Relaxed point defects in ZrO2 (Pbcn)

Each is one defect in a periodic cell, named by the atoms that it adds and removes. Nearby atoms may have rearranged, and its site needn't be the most stable one. Unless it was free, the lattice is the bulk crystal's, which may come from another functional.

One O vacancy (O63Zr32, charge +2), loosely relaxed in HSE06:
95
Lattice="0 -11.4391 0 9.9851 -5.7195 0 0 -5.7195 10.4602" pbc="T T T"
O 8.809 -6.382 0.332
O 3.911 -6.221 0.31
O 8.611 -14.893 0.381
O 3.843 -12.009 0.386
O 8.87 -12.035 0.374
O 8.582 -9.21 0.399
O 3.631 -3.42 0.369
O 3.527 -9.15 0.489
Zr 9.768 -16.339 1.157
Zr 2.61 -7.321 1.233
Zr 2.484 -13.243 1.296
Zr 7.514 -13.226 1.329
Zr 4.966 -10.398 1.302
Zr 9.981 -10.398 1.303
Zr 7.413 -7.61 1.332
Zr 5.031 -4.608 1.285
O 6.399 -14.888 2.234
O 6.098 -12.041 2.22
O 1.14 -11.926 2.214
O 6.336 -9.181 2.247
O 1.1 -6.397 2.228
O 6.065 -6.338 2.195
O 1.362 -3.442 2.235
O 3.82 -5.169 2.925
O 8.858 -16.577 2.975
O 3.618 -13.715 2.987
O 8.677 -13.732 3.001
O 8.868 -10.86 3.007
O 3.864 -10.847 3.006
O 3.468 -8.051 2.992
O 8.611 -7.983 2.997
Zr 7.495 -15.37 3.93
Zr 0.013 -12.493 3.922
Zr 4.996 -12.512 3.914
Zr 7.504 -9.642 3.935
Zr 4.958 -6.778 3.902
Zr 2.501 -3.916 3.921
Zr 0.009 -6.763 3.96
Zr 2.679 -9.704 4.18
O 6.085 -16.576 4.807
O 6.38 -13.714 4.825
O 6.124 -10.856 4.828
O 1.123 -10.819 4.824
O 1.422 -8.043 4.797
O 6.352 -7.971 4.818
O 1.375 -13.698 4.854
O 1.124 -5.114 4.856
O 8.875 -17.734 5.596
O 3.626 -14.859 5.616
O 8.619 -14.894 5.616
O 3.817 -11.952 5.568
O 8.873 -12.021 5.646
O 8.597 -9.154 5.621
O 3.848 -6.293 5.586
O 3.71 -9.125 5.705
Zr 7.479 -18.922 6.512
Zr 4.983 -16.103 6.537
Zr 7.512 -13.273 6.511
Zr 2.508 -13.231 6.548
Zr 0.002 -10.388 6.558
Zr 5.086 -10.417 6.566
Zr 9.976 -10.333 6.551
Zr 2.498 -7.473 6.554
O 6.361 -14.895 7.446
O 6.141 -12.037 7.432
O 1.379 -9.147 7.45
O 6.378 -9.137 7.447
O 1.116 -6.291 7.429
O 6.099 -17.741 7.455
O 1.363 -14.855 7.508
O 1.138 -12.015 7.468
O 8.614 -19.405 8.214
O 8.88 -16.575 8.245
O 3.853 -16.541 8.237
O 8.605 -13.736 8.225
O 3.905 -10.832 8.214
O 3.584 -7.946 8.245
O 3.603 -13.68 8.277
O 8.882 -10.835 8.25
Zr 7.478 -15.389 9.145
Zr 5.046 -12.488 9.114
Zr 2.515 -9.646 9.143
Zr 7.493 -9.597 9.127
Zr 0.026 -6.832 9.06
Zr 4.989 -18.212 9.163
Zr 2.489 -15.352 9.186
Zr 0.016 -12.517 9.161
O 6.373 -19.413 10.09
O 1.099 -16.599 10.062
O 6.085 -16.561 10.072
O 6.337 -13.739 10.071
O 1.178 -10.886 10.107
O 6.141 -10.826 10.055
O 1.349 -8.008 10.075
O 1.35 -13.728 10.208

One O vacancy (O63Zr32, charge +1, atomic moments summing to 0.4 μB), loosely relaxed in HSE06:
95
Lattice="0 -11.4391 0 9.9851 -5.7195 0 0 -5.7195 10.4602" pbc="T T T"
O 8.604 -14.895 0.382
O 3.863 -12.026 0.388
O 8.862 -12.031 0.383
O 3.579 -9.162 0.435
O 8.603 -9.18 0.393
O 3.889 -6.277 0.354
O 8.874 -6.326 0.397
O 3.624 -3.442 0.383
Zr 9.895 -16.183 1.242
Zr 2.494 -13.239 1.303
Zr 7.494 -13.233 1.311
Zr 4.985 -10.391 1.303
Zr 9.98 -10.39 1.303
Zr 7.463 -7.549 1.32
Zr 2.554 -7.424 1.265
Zr 5.012 -4.637 1.3
O 6.381 -14.89 2.229
O 1.151 -11.97 2.233
O 6.108 -12.037 2.222
O 6.359 -9.172 2.226
O 1.107 -6.361 2.22
O 6.091 -6.325 2.213
O 1.367 -3.447 2.227
O 8.871 -16.56 2.987
O 3.615 -13.707 3.001
O 8.64 -13.721 2.994
O 3.872 -10.842 3.006
O 8.868 -10.847 3.005
O 3.539 -8.003 2.996
O 8.609 -7.977 3.005
O 3.85 -5.142 2.971
Zr 7.492 -15.364 3.926
Zr 0.01 -12.489 3.92
Zr 4.997 -12.503 3.92
Zr 7.494 -9.637 3.924
Zr 0.003 -6.775 3.932
Zr 4.973 -6.779 3.913
Zr 2.496 -3.915 3.922
Zr 2.559 -9.672 4.011
O 6.097 -16.568 4.822
O 1.375 -13.702 4.845
O 6.379 -13.708 4.829
O 1.119 -10.834 4.838
O 6.115 -10.847 4.83
O 1.387 -8.011 4.82
O 6.359 -7.98 4.826
O 1.124 -5.123 4.845
O 8.867 -17.749 5.606
O 3.616 -14.888 5.625
O 8.61 -14.899 5.621
O 3.859 -12.018 5.607
O 8.872 -12.035 5.631
O 3.641 -9.163 5.624
O 8.6 -9.173 5.623
O 3.862 -6.316 5.607
Zr 7.484 -18.947 6.522
Zr 4.991 -16.11 6.536
Zr 9.982 -16.11 6.549
Zr 7.503 -13.257 6.526
Zr 2.497 -13.243 6.543
Zr 5.024 -10.396 6.541
Zr 9.982 -10.37 6.539
Zr 2.487 -7.507 6.54
O 6.125 -12.032 7.438
O 1.382 -9.174 7.449
O 6.37 -9.163 7.445
O 1.116 -6.312 7.449
O 6.104 -17.752 7.451
O 1.37 -14.885 7.481
O 6.363 -14.893 7.453
O 1.121 -12.037 7.464
O 8.604 -19.413 8.227
O 3.868 -16.552 8.24
O 8.872 -16.568 8.243
O 8.608 -13.713 8.234
O 3.891 -10.834 8.227
O 8.874 -10.839 8.247
O 3.604 -7.972 8.231
O 3.597 -13.687 8.268
Zr 5.023 -12.488 9.126
Zr 7.484 -9.619 9.133
Zr 0.011 -6.794 9.122
Zr 4.988 -18.214 9.153
Zr 2.494 -15.359 9.168
Zr 7.484 -15.367 9.151
Zr 0.001 -12.509 9.161
Zr 2.505 -9.64 9.151
O 6.366 -19.419 10.075
O 1.117 -16.581 10.074
O 6.101 -16.558 10.07
O 6.364 -13.709 10.069
O 1.148 -10.87 10.086
O 6.128 -10.838 10.065
O 1.368 -7.994 10.071
O 1.338 -13.74 10.156

One O vacancy (O63Zr32), loosely relaxed in HSE06:
95
Lattice="0 -11.4391 0 9.9851 -5.7195 0 0 -5.7195 10.4602" pbc="T T T"
O 8.605 -14.888 0.383
O 3.872 -12.03 0.386
O 8.855 -12.028 0.39
O 3.618 -9.165 0.382
O 8.611 -9.17 0.389
O 3.893 -6.319 0.383
O 8.891 -6.315 0.417
O 3.614 -3.453 0.403
Zr 2.496 -13.226 1.31
Zr 7.474 -13.24 1.3
Zr 4.988 -10.374 1.303
Zr 9.976 -10.379 1.31
Zr 0.011 -10.325 1.305
Zr 2.493 -7.518 1.308
Zr 7.493 -7.517 1.309
Zr 4.991 -4.673 1.302
O 6.365 -14.899 2.216
O 6.104 -12.035 2.218
O 1.171 -11.947 2.245
O 6.373 -9.175 2.22
O 1.117 -6.323 2.208
O 6.109 -6.32 2.23
O 1.363 -3.434 2.226
O 8.884 -16.536 2.986
O 3.61 -13.694 3.008
O 8.599 -13.714 2.989
O 3.878 -10.838 3.003
O 8.873 -10.848 3.007
O 3.578 -7.995 3.008
O 8.614 -7.972 3.007
O 3.862 -5.131 3
Zr 7.48 -15.36 3.914
Zr 0.011 -12.475 3.909
Zr 4.993 -12.492 3.922
Zr 2.486 -9.664 3.913
Zr 7.498 -9.64 3.918
Zr 0.029 -6.827 3.894
Zr 4.979 -6.789 3.921
Zr 2.493 -3.912 3.918
O 6.101 -16.567 4.828
O 1.369 -13.7 4.834
O 6.37 -13.705 4.83
O 6.114 -10.843 4.832
O 6.372 -7.983 4.83
O 1.132 -5.142 4.825
O 1.115 -10.844 4.853
O 1.365 -8.015 4.87
O 8.867 -17.757 5.606
O 3.609 -14.896 5.622
O 8.597 -14.909 5.618
O 8.885 -12.061 5.613
O 3.869 -12.036 5.622
O 3.631 -9.162 5.607
O 8.605 -9.192 5.627
O 3.871 -6.32 5.62
Zr 7.493 -18.964 6.527
Zr 4.992 -16.106 6.53
Zr 9.982 -16.099 6.545
Zr 2.485 -13.245 6.536
Zr 7.497 -13.245 6.527
Zr 4.989 -10.379 6.53
Zr 2.498 -7.535 6.538
Zr 0.007 -4.691 6.521
O 6.109 -17.758 7.444
O 6.116 -12.036 7.443
O 6.372 -9.177 7.445
O 1.372 -14.903 7.454
O 6.364 -14.895 7.453
O 1.109 -12.045 7.461
O 1.383 -9.189 7.464
O 1.127 -6.32 7.465
O 8.599 -19.412 8.238
O 3.874 -16.556 8.236
O 8.863 -16.563 8.241
O 8.611 -13.701 8.234
O 3.881 -10.835 8.238
O 8.871 -10.844 8.237
O 3.615 -7.984 8.244
O 3.588 -13.688 8.252
Zr 4.992 -18.21 9.147
Zr 5 -12.495 9.141
Zr 7.486 -9.633 9.137
Zr 9.977 -18.219 9.161
Zr 2.491 -15.359 9.152
Zr 7.486 -15.35 9.151
Zr 9.983 -12.492 9.163
Zr 2.501 -9.637 9.164
O 6.363 -19.422 10.061
O 1.117 -16.558 10.085
O 6.111 -16.558 10.068
O 1.321 -13.75 10.128
O 6.376 -13.697 10.067
O 1.125 -10.855 10.076
O 6.124 -10.844 10.066
O 1.379 -7.979 10.077

One O vacancy (O63Zr32, charge -1, atomic moments summing to 0.6 μB), relaxed in HSE06:
95
Lattice="0 -11.4391 0 9.9851 -5.7195 0 0 -5.7195 10.4602" pbc="T T T"
O 3.68 -9.145 0.309
O 8.601 -14.883 0.38
O 3.875 -12.024 0.381
O 8.85 -12.024 0.398
O 8.611 -9.156 0.383
O 3.882 -6.326 0.394
O 8.898 -6.305 0.418
O 3.605 -3.45 0.428
Zr 2.495 -13.199 1.313
Zr 7.46 -13.244 1.289
Zr 4.98 -10.365 1.311
Zr 9.978 -10.367 1.316
Zr 0.079 -10.255 1.312
Zr 2.452 -7.587 1.324
Zr 7.507 -7.501 1.3
Zr 4.974 -4.695 1.302
O 6.353 -14.904 2.203
O 6.1 -12.032 2.208
O 6.375 -9.171 2.219
O 6.111 -6.324 2.233
O 1.147 -6.246 2.185
O 1.346 -3.391 2.225
O 1.2 -11.887 2.266
O 8.902 -16.509 2.996
O 3.601 -13.682 3.008
O 8.546 -13.686 2.995
O 3.899 -10.831 3.011
O 8.881 -10.84 3.004
O 3.563 -7.976 3.028
O 8.612 -7.959 3.008
O 3.877 -5.115 3.024
Zr 0.077 -6.878 3.835
Zr 7.477 -15.352 3.9
Zr 4.985 -12.474 3.914
Zr 0.003 -12.445 3.908
Zr 2.413 -9.621 3.855
Zr 7.504 -9.645 3.911
Zr 4.983 -6.794 3.926
Zr 2.481 -3.908 3.905
O 6.103 -16.567 4.822
O 1.36 -13.698 4.821
O 6.357 -13.706 4.832
O 6.127 -10.848 4.84
O 6.378 -7.987 4.829
O 1.15 -5.16 4.809
O 1.111 -10.853 4.878
O 1.347 -8.022 4.946
O 8.866 -17.768 5.614
O 3.595 -14.906 5.616
O 8.581 -14.924 5.622
O 3.878 -12.053 5.634
O 8.905 -12.091 5.598
O 3.629 -9.176 5.615
O 8.608 -9.209 5.628
O 3.89 -6.333 5.632
Zr 7.497 -18.98 6.529
Zr 4.996 -16.102 6.513
Zr 9.982 -16.088 6.549
Zr 2.466 -13.245 6.522
Zr 7.496 -13.234 6.515
Zr 4.975 -10.384 6.525
Zr 2.52 -7.557 6.549
Zr 0.014 -4.734 6.495
O 6.116 -17.761 7.436
O 1.37 -14.918 7.434
O 6.375 -9.19 7.443
O 6.358 -14.897 7.453
O 1.096 -12.056 7.468
O 6.112 -12.049 7.455
O 1.387 -9.2 7.491
O 1.138 -6.329 7.472
O 8.593 -19.414 8.245
O 3.881 -16.558 8.222
O 8.858 -16.564 8.244
O 3.566 -13.68 8.237
O 8.615 -13.702 8.224
O 3.88 -10.836 8.248
O 8.874 -10.849 8.229
O 3.627 -7.993 8.269
Zr 5.003 -18.198 9.141
Zr 2.493 -15.369 9.131
Zr 7.484 -15.339 9.148
Zr 7.49 -9.649 9.142
Zr 9.965 -18.215 9.168
Zr 4.978 -12.506 9.156
Zr 9.982 -12.488 9.171
Zr 2.507 -9.641 9.184
O 6.358 -19.427 10.047
O 1.142 -16.575 10.072
O 6.12 -16.557 10.068
O 1.274 -13.791 10.144
O 6.389 -13.684 10.061
O 1.109 -10.848 10.064
O 6.118 -10.848 10.068
O 1.38 -7.977 10.089

One O vacancy (O63Zr32, charge -2), loosely relaxed in HSE06:
95
Lattice="0 -11.4391 0 9.9851 -5.7195 0 0 -5.7195 10.4602" pbc="T T T"
O 3.937 -8.817 0.065
O 8.59 -14.886 0.383
O 8.845 -12.027 0.401
O 3.789 -11.891 0.38
O 8.619 -9.161 0.395
O 8.934 -6.309 0.429
O 3.813 -6.218 0.41
O 3.634 -3.381 0.431
Zr 2.484 -13.19 1.314
Zr 7.438 -13.232 1.297
Zr 4.828 -10.263 1.346
Zr 0.175 -10.198 1.255
Zr 2.454 -7.659 1.347
Zr 7.534 -7.492 1.3
Zr 0.004 -4.662 1.315
Zr 4.972 -4.677 1.302
O 6.346 -14.877 2.221
O 6.071 -12.009 2.179
O 6.354 -9.164 2.218
O 6.122 -6.312 2.221
O 1.185 -6.203 2.188
O 1.34 -3.37 2.206
O 1.232 -11.84 2.273
O 8.937 -16.466 2.976
O 3.595 -13.676 2.999
O 8.523 -13.653 3.011
O 8.886 -10.835 3.001
O 3.616 -7.995 3.032
O 8.611 -7.947 3.022
O 3.895 -5.105 3.039
O 3.965 -10.826 3.129
Zr 2.397 -9.626 3.796
Zr 0.116 -6.901 3.805
Zr 9.975 -18.127 3.896
Zr 7.504 -15.345 3.9
Zr 5.012 -12.49 3.897
Zr 7.492 -9.662 3.903
Zr 5.008 -6.786 3.922
Zr 2.464 -3.922 3.884
O 6.121 -16.573 4.822
O 1.336 -13.707 4.782
O 6.383 -7.996 4.828
O 1.149 -5.172 4.801
O 6.359 -13.73 4.857
O 1.112 -10.856 4.893
O 6.171 -10.89 4.878
O 1.364 -8.045 4.948
O 8.853 -17.776 5.611
O 3.574 -14.928 5.593
O 8.586 -14.939 5.627
O 3.884 -12.093 5.629
O 8.912 -12.12 5.597
O 3.631 -9.223 5.644
O 8.601 -9.23 5.632
O 3.909 -6.355 5.636
Zr 7.49 -19.007 6.536
Zr 4.994 -16.101 6.497
Zr 2.437 -13.249 6.477
Zr 7.481 -13.224 6.538
Zr 2.546 -7.603 6.548
Zr 0.007 -4.773 6.493
Zr 9.977 -16.092 6.568
Zr 4.97 -10.454 6.553
O 1.369 -14.948 7.441
O 6.377 -9.226 7.443
O 1.124 -6.378 7.448
O 6.105 -17.781 7.453
O 6.357 -14.927 7.461
O 1.066 -12.087 7.463
O 6.066 -12.116 7.504
O 1.406 -9.232 7.51
O 3.876 -16.543 8.207
O 3.524 -13.671 8.156
O 8.631 -13.741 8.209
O 8.84 -10.882 8.219
O 8.586 -19.432 8.253
O 8.848 -16.586 8.259
O 3.866 -10.868 8.275
O 3.627 -7.979 8.301
Zr 2.518 -15.338 9.14
Zr 9.952 -18.229 9.17
Zr 4.995 -18.149 9.168
Zr 7.467 -15.35 9.172
Zr 9.979 -12.511 9.161
Zr 2.531 -9.655 9.205
Zr 7.472 -9.675 9.159
Zr 4.892 -12.613 9.255
O 6.343 -19.41 10.047
O 1.114 -16.577 9.986
O 6.478 -13.638 10.037
O 1.1 -10.854 10.047
O 6.068 -16.509 10.089
O 6.099 -10.858 10.084
O 1.379 -7.98 10.097
O 1.234 -13.848 10.192

One O vacancy (O63Zr32, charge -3, atomic moments summing to 0.7 μB), loosely relaxed in HSE06:
95
Lattice="0 -11.4391 0 9.9851 -5.7195 0 0 -5.7195 10.4602" pbc="T T T"
O 3.917 -8.852 0.068
O 8.605 -14.871 0.408
O 8.845 -12.017 0.405
O 3.8 -11.896 0.386
O 8.62 -9.155 0.386
O 8.898 -6.309 0.404
O 3.846 -6.22 0.411
O 3.639 -3.394 0.428
Zr 2.494 -13.203 1.312
Zr 7.445 -13.229 1.302
Zr 0.168 -10.236 1.35
Zr 2.437 -7.652 1.344
Zr 7.536 -7.493 1.308
Zr 4.979 -4.685 1.295
Zr 0.004 -4.642 1.315
Zr 4.821 -10.245 1.36
O 6.347 -14.876 2.216
O 1.141 -11.986 2.22
O 6.073 -12.005 2.188
O 6.37 -9.175 2.217
O 6.135 -6.306 2.229
O 1.186 -6.187 2.152
O 1.367 -3.403 2.205
O 8.876 -16.519 3.001
O 3.602 -13.679 3.005
O 8.533 -13.66 3.011
O 8.881 -10.838 2.991
O 3.718 -8.003 2.966
O 8.615 -7.973 3.022
O 3.9 -5.111 3.038
O 3.907 -10.826 3.089
Zr 2.295 -9.521 3.667
Zr 0.137 -6.897 3.772
Zr 9.972 -18.138 3.926
Zr 7.482 -15.333 3.905
Zr 4.988 -12.455 3.895
Zr 7.499 -9.66 3.904
Zr 5.016 -6.792 3.922
Zr 2.48 -3.923 3.885
O 6.121 -16.56 4.834
O 1.337 -13.725 4.788
O 6.352 -13.706 4.847
O 6.392 -7.993 4.836
O 1.161 -5.177 4.791
O 1.076 -10.871 4.881
O 6.154 -10.872 4.868
O 1.358 -8.041 4.948
O 8.844 -17.797 5.648
O 3.585 -14.929 5.595
O 8.579 -14.94 5.629
O 3.881 -12.09 5.638
O 8.908 -12.12 5.6
O 8.608 -9.24 5.634
O 3.902 -6.351 5.627
O 3.648 -9.206 5.715
Zr 4.987 -16.103 6.509
Zr 2.44 -13.252 6.479
Zr 7.483 -13.228 6.534
Zr 0.007 -10.38 6.543
Zr 2.561 -7.625 6.547
Zr 0.016 -4.793 6.486
Zr 7.483 -19.029 6.555
Zr 4.965 -10.445 6.559
O 1.375 -14.957 7.425
O 6.101 -17.785 7.455
O 6.355 -14.929 7.461
O 1.076 -12.083 7.464
O 6.075 -12.121 7.508
O 1.401 -9.231 7.512
O 6.388 -9.237 7.465
O 1.13 -6.374 7.451
O 3.54 -13.675 8.145
O 3.87 -16.542 8.212
O 8.625 -13.72 8.217
O 8.854 -10.87 8.217
O 8.593 -19.427 8.264
O 8.848 -16.574 8.257
O 3.867 -10.868 8.284
O 3.621 -7.964 8.323
Zr 2.495 -15.331 9.144
Zr 9.952 -18.209 9.17
Zr 4.997 -18.14 9.182
Zr 7.472 -15.342 9.17
Zr 7.506 -9.671 9.188
Zr 2.529 -9.648 9.202
Zr 0.001 -6.775 9.17
Zr 4.893 -12.614 9.251
O 1.116 -16.562 10.016
O 1.093 -10.832 10.042
O 6.348 -19.403 10.054
O 6.073 -16.507 10.087
O 1.286 -13.779 10.121
O 6.462 -13.647 10.052
O 6.119 -10.852 10.083
O 1.379 -7.979 10.095

One O vacancy (O63Zr32, charge -4), loosely relaxed in HSE06:
95
Lattice="0 -11.4391 0 9.9851 -5.7195 0 0 -5.7195 10.4602" pbc="T T T"
O 3.907 -8.875 0.066
O 8.826 -6.267 0.32
O 8.609 -14.844 0.418
O 8.823 -12 0.428
O 3.82 -11.919 0.383
O 8.631 -9.132 0.403
O 3.834 -6.242 0.402
O 3.65 -3.435 0.395
Zr 2.519 -13.264 1.271
Zr 7.44 -13.244 1.302
Zr 2.438 -7.669 1.344
Zr 7.57 -7.462 1.346
Zr 4.965 -4.709 1.307
Zr 0.003 -4.639 1.33
Zr 0.218 -10.274 1.405
Zr 4.801 -10.26 1.371
O 1.016 -12.188 1.984
O 1.155 -6.233 2.125
O 6.319 -14.875 2.217
O 6.065 -12.003 2.185
O 6.355 -9.172 2.215
O 6.091 -6.329 2.228
O 1.426 -3.476 2.178
O 8.738 -16.55 2.937
O 3.622 -13.677 2.997
O 8.518 -13.663 3.024
O 8.886 -10.833 3.006
O 3.671 -8.018 2.981
O 8.626 -7.947 3.027
O 3.882 -5.119 3.049
O 3.88 -10.836 3.111
Zr 2.251 -9.553 3.718
Zr 0.131 -6.911 3.77
Zr 7.451 -15.328 3.909
Zr 4.996 -12.445 3.899
Zr 0.091 -12.179 3.874
Zr 7.528 -9.605 3.884
Zr 4.986 -6.803 3.93
Zr 2.483 -3.886 3.911
O 1.381 -13.669 4.748
O 6.094 -16.559 4.83
O 6.388 -7.974 4.845
O 1.16 -5.172 4.772
O 6.349 -13.702 4.862
O 6.167 -10.848 4.851
O 1.348 -8.042 4.962
O 1.213 -10.9 5.062
O 8.581 -14.954 5.627
O 3.593 -14.912 5.616
O 3.911 -12.085 5.649
O 8.917 -12.131 5.6
O 8.606 -9.239 5.648
O 3.889 -6.344 5.637
O 8.856 -17.764 5.675
O 3.675 -9.193 5.737
Zr 7.516 -19.018 6.547
Zr 4.988 -16.094 6.516
Zr 2.415 -13.2 6.461
Zr 7.502 -13.232 6.541
Zr 0.019 -4.791 6.472
Zr 9.953 -16.114 6.613
Zr 5.006 -10.432 6.555
Zr 2.563 -7.632 6.557
O 6.108 -17.785 7.447
O 1.374 -14.943 7.395
O 1.136 -6.369 7.44
O 6.36 -14.928 7.474
O 1.063 -12.091 7.528
O 6.099 -12.122 7.51
O 1.404 -9.234 7.511
O 6.409 -9.24 7.482
O 3.538 -13.661 8.134
O 3.874 -16.543 8.21
O 8.644 -13.73 8.211
O 8.859 -10.867 8.191
O 8.598 -19.429 8.273
O 8.829 -16.576 8.305
O 3.881 -10.877 8.268
O 3.63 -7.969 8.324
Zr 2.491 -15.322 9.115
Zr 9.935 -18.229 9.215
Zr 5.009 -18.146 9.172
Zr 7.46 -15.316 9.208
Zr 4.9 -12.616 9.241
Zr 2.521 -9.681 9.184
Zr 7.535 -9.689 9.215
Zr 0.016 -6.761 9.176
O 1.134 -16.556 9.985
O 1.393 -8.009 10.036
O 6.353 -19.401 10.051
O 6.067 -16.501 10.09
O 1.297 -13.781 10.118
O 6.462 -13.637 10.064
O 1.084 -10.838 10.054
O 6.104 -10.846 10.087
